Relaxed surfaces of AgInZnSe3 (C2221)

Miller indices refer to the conventional cell with roughly a = 17.4 Å, b = 6.0 Å, c = 6.0 Å. A slab's termination, or an adsorbate's site, needn't be the most stable one. Unless it was free, the lattice is the bulk crystal's, which may come from another functional.

A (310) slab (6 Ag, 6 In, 18 Se and 6 Zn atoms), relaxed in r2SCAN+rVV10:
36
Lattice="5.8854 0 0 0 12.5472 0 0 0 25.0611" pbc="T T F"
Se 1.502 1.093 6.689
Se 1.536 9.106 7.161
Se 1.396 5.22 7.439
Ag 2.44 11.489 7.708
In 2.555 2.978 7.923
Zn 2.625 7.202 8.078
Ag 0.48 0.982 9.063
In 0.096 9.365 9.254
Se 4.538 11.528 9.303
Zn 5.871 5.072 9.44
Se 4.566 7.145 9.455
Se 4.497 3.021 9.599
Se 1.491 4.956 11.424
In 3.055 11.452 11.44
Se 1.559 1.054 11.478
Ag 2.86 7.179 11.455
Se 1.483 9.385 11.476
Zn 3.039 3.028 11.613
Zn 0.096 0.933 13.448
Se 4.502 2.907 13.583
In 0.112 5.057 13.621
Se 4.426 7.123 13.585
Ag 5.803 9.33 13.606
Se 4.433 11.552 13.637
Se 1.555 0.94 15.462
Se 1.624 9.363 15.606
Zn 2.928 11.437 15.622
Se 1.596 4.98 15.758
In 3.039 7.143 15.807
Ag 3.423 2.979 15.998
Zn 5.568 9.306 16.983
In 5.498 0.983 17.138
Ag 5.383 5.019 17.353
Se 4.339 11.288 17.622
Se 4.479 7.402 17.9
Se 4.444 2.868 18.372

A (310) slab (6 Ag, 6 In, 18 Se and 6 Zn atoms), relaxed in r2SCAN+rVV10:
36
Lattice="5.8854 0 0 0 12.5472 0 0 0 25.105" pbc="T T F"
Se 4.794 7.02 6.854
Se 4.176 3.186 7.233
Se 4.357 11.274 7.257
Ag 5.39 1.048 7.894
Zn 5.551 4.971 7.904
In 5.582 9.14 7.965
Ag 3.225 7.074 8.914
Zn 3.068 3.017 9.341
Se 1.555 5.034 9.404
In 2.961 11.502 9.435
Se 1.508 1.07 9.549
Se 1.702 9.197 9.537
Se 4.492 2.923 11.406
Se 4.423 7.139 11.363
Zn 0.049 0.93 11.539
In 0.093 5.056 11.56
Ag 0.004 9.304 11.589
Se 4.448 11.492 11.581
Se 1.505 0.806 13.524
Ag 2.947 2.994 13.516
In 3.036 7.243 13.545
Zn 2.991 11.369 13.566
Se 1.481 5.16 13.742
Se 1.549 9.375 13.699
Se 4.645 3.101 15.568
Se 4.451 11.228 15.557
In 0.018 0.796 15.67
Se 4.498 7.264 15.701
Zn 0.125 9.281 15.764
Ag 0.282 5.225 16.191
In 2.64 3.159 17.14
Zn 2.608 7.327 17.201
Ag 2.447 11.251 17.211
Se 1.414 1.025 17.848
Se 1.233 9.112 17.872
Se 1.851 5.278 18.251

A (011) slab (10 Ag, 10 In, 30 Se and 10 Zn atoms), relaxed in r2SCAN+rVV10:
60
Lattice="8.3579 0 0 0 17.6856 0 0 0 22.8371" pbc="T T F"
Se 4.17 8.878 6.562
Se 8.284 3.329 6.706
Se 4.135 3.099 7.245
Se 8.308 8.698 7.217
Se 4.047 14.519 7.194
Se 8.295 14.59 7.273
Zn 1.914 4.096 7.748
In 6.108 9.899 7.743
Zn 6.329 4.145 7.778
Ag 2.206 9.93 7.78
Ag 6.12 15.805 7.908
In 2.033 15.808 7.961
Ag 8.242 2.072 8.946
Ag 4.109 7.732 8.878
Se 6.173 11.941 9.298
Zn 4.101 13.302 9.294
Zn 8.265 13.301 9.314
Se 6.301 0.208 9.371
Se 1.891 0.252 9.365
In 4.126 1.61 9.37
Se 2.147 5.867 9.364
Se 6.125 5.909 9.407
In 8.34 7.285 9.375
Se 2.008 11.959 9.363
Se 4.072 8.807 11.326
Se 8.285 3.175 11.358
Zn 2.003 4.536 11.419
Zn 6.182 4.516 11.419
In 2.003 10.383 11.419
Ag 6.182 10.384 11.419
Se 4.128 14.636 11.406
Se 8.236 14.636 11.431
Ag 2.003 16.221 11.419
In 6.182 16.263 11.419
Se 4.079 3.175 11.479
Se 8.292 8.807 11.511
Se 6.238 5.909 13.43
Se 6.063 0.208 13.466
Se 2.115 0.252 13.472
In 8.237 1.61 13.467
Se 1.859 5.867 13.473
In 4.024 7.285 13.462
Se 6.191 11.941 13.539
Se 1.998 11.959 13.474
Zn 4.099 13.301 13.523
Zn 8.263 13.302 13.543
Ag 4.122 2.072 13.892
Ag 8.254 7.732 13.959
In 1.973 15.808 14.876
Ag 6.244 15.805 14.929
Zn 2.092 4.096 15.089
Zn 6.035 4.145 15.059
Ag 1.8 9.93 15.057
In 6.255 9.899 15.094
Se 8.228 3.099 15.592
Se 4.056 8.698 15.62
Se 8.317 14.519 15.643
Se 4.069 14.59 15.564
Se 4.08 3.329 16.132
Se 8.194 8.878 16.275

A (201) slab (6 Ag, 6 In, 18 Se and 6 Zn atoms), relaxed in r2SCAN+rVV10 with the first 14 atoms held:
36
Lattice="5.9343 0 0 -2.9672 10.6223 0 0 0 28.6699" pbc="T T F"
Se 1.468 10.458 11.671
Ag 0 1.921 12.099
Se 4.471 4.076 12.433
Ag 0 6.231 12.766
Se -1.499 8.316 13.194
Zn 0 10.223 13.644
Se 1.499 1.511 14.188
In 2.967 3.631 14.496
Se 1.464 5.707 14.882
In 2.967 7.782 15.269
Se 1.499 9.902 15.576
Zn 0 1.19 16.121
Se 4.435 3.097 16.57
Ag 0 5.182 16.999
Se 3.979 0.703 7.121
Ag 2.838 9.93 7.947
Se 4.496 4.936 8.222
Ag -0.485 2.458 8.289
Zn -0.285 6.628 9.341
Se -1.416 8.798 9.362
In 3.083 0.335 9.484
Se 1.491 2.355 9.97
In 3.041 4.407 10.267
Se 1.628 6.582 10.729
Zn 2.969 8.6 11.259
Se -1.479 7.372 17.339
Ag 0.333 9.282 17.862
Se 1.538 0.773 18.004
Zn 2.937 2.765 18.526
Se 1.628 4.737 18.988
In 3.095 6.886 19.544
In 5.512 0.352 19.581
Se 1.405 8.803 20.191
Zn -0.371 4.49 20.286
Se 4.333 2.409 20.523
Se -1.168 6.395 21.356

A (100) slab (4 Ag, 4 In, 12 Se and 4 Zn atoms), relaxed in r2SCAN+rVV10:
24
Lattice="5.8854 0 0 0 5.9343 0 0 0 32.0364" pbc="T T F"
Se 1.247 1.506 8.417
Se 4.638 4.428 8.417
Zn 2.943 0 8.476
Ag 2.943 2.967 9.797
In 0 0 10.152
Se 4.353 1.528 11.581
Se 1.533 4.406 11.581
In 2.943 0 13.132
Ag 0 2.967 13.156
Se 1.491 1.472 14.7
Se 4.395 4.462 14.7
Zn 0 0 16.008
Zn 2.943 2.967 16.028
Se 4.433 1.495 17.336
Se 1.452 4.439 17.336
Ag 2.943 0 18.88
In 0 2.967 18.904
Se 1.41 1.439 20.455
Se 4.475 4.496 20.455
In 2.943 2.967 21.884
Ag 0 0 22.24
Se 4.19 1.461 23.619
Zn 0 2.967 23.56
Se 1.696 4.473 23.619

A (301) slab (10 Ag, 10 In, 30 Se and 10 Zn atoms), relaxed in r2SCAN+rVV10 with the first 12 atoms held:
60
Lattice="5.9343 0 0 0 24.9905 0 0 0 23.0139" pbc="T T F"
Ag 2.967 5.276 11.411
Se 1.468 7.405 11.422
Se 1.499 19.843 11.365
Se 1.503 3.098 11.507
Zn 2.967 9.363 11.49
In 2.967 13.482 11.535
Se 1.464 15.593 11.507
In 2.967 17.704 11.479
Zn 2.967 21.823 11.524
Ag 2.967 0.919 11.603
Se 1.499 11.343 11.649
Se 1.468 23.781 11.591
Se 1.497 11.46 6.886
Se 1.597 15.706 6.898
Se 1.289 23.845 7.086
Se 1.484 3.365 7.215
Se 1.181 19.506 7.274
Se 1.318 7.259 7.387
Ag 2.436 1.012 7.785
In 2.594 13.611 7.806
Zn 2.514 17.718 7.944
Ag 2.413 21.686 7.89
In 2.531 9.386 7.997
Zn 2.585 5.264 8.051
Ag 0.21 15.625 9.12
In 0.07 3.022 9.328
Se 4.562 5.271 9.345
Ag 0.394 11.372 9.288
Zn 5.878 19.814 9.281
In 0.083 23.848 9.282
Se 4.46 0.967 9.429
Se 4.54 13.449 9.432
Se 4.466 17.701 9.373
Zn 5.912 7.271 9.49
Se 4.525 9.363 9.545
Se 4.424 21.755 9.556
Se 4.424 9.431 13.458
Se 4.525 21.823 13.469
Zn 5.912 23.915 13.524
Se 4.46 5.228 13.585
Se 4.466 13.485 13.641
Se 4.54 17.737 13.582
Se 4.562 0.925 13.669
In 0.07 3.174 13.686
In 0.083 7.338 13.731
Zn 5.878 11.372 13.733
Ag 0.394 19.814 13.725
Ag 0.21 15.561 13.894
Zn 2.585 0.931 14.963
In 2.531 21.8 15.017
Ag 2.413 9.5 15.123
Zn 2.514 13.468 15.07
Ag 2.436 5.184 15.228
In 2.594 17.575 15.208
Se 1.318 23.927 15.627
Se 1.181 11.68 15.74
Se 1.484 2.83 15.799
Se 1.289 7.341 15.928
Se 1.597 15.48 16.116
Se 1.497 19.727 16.128
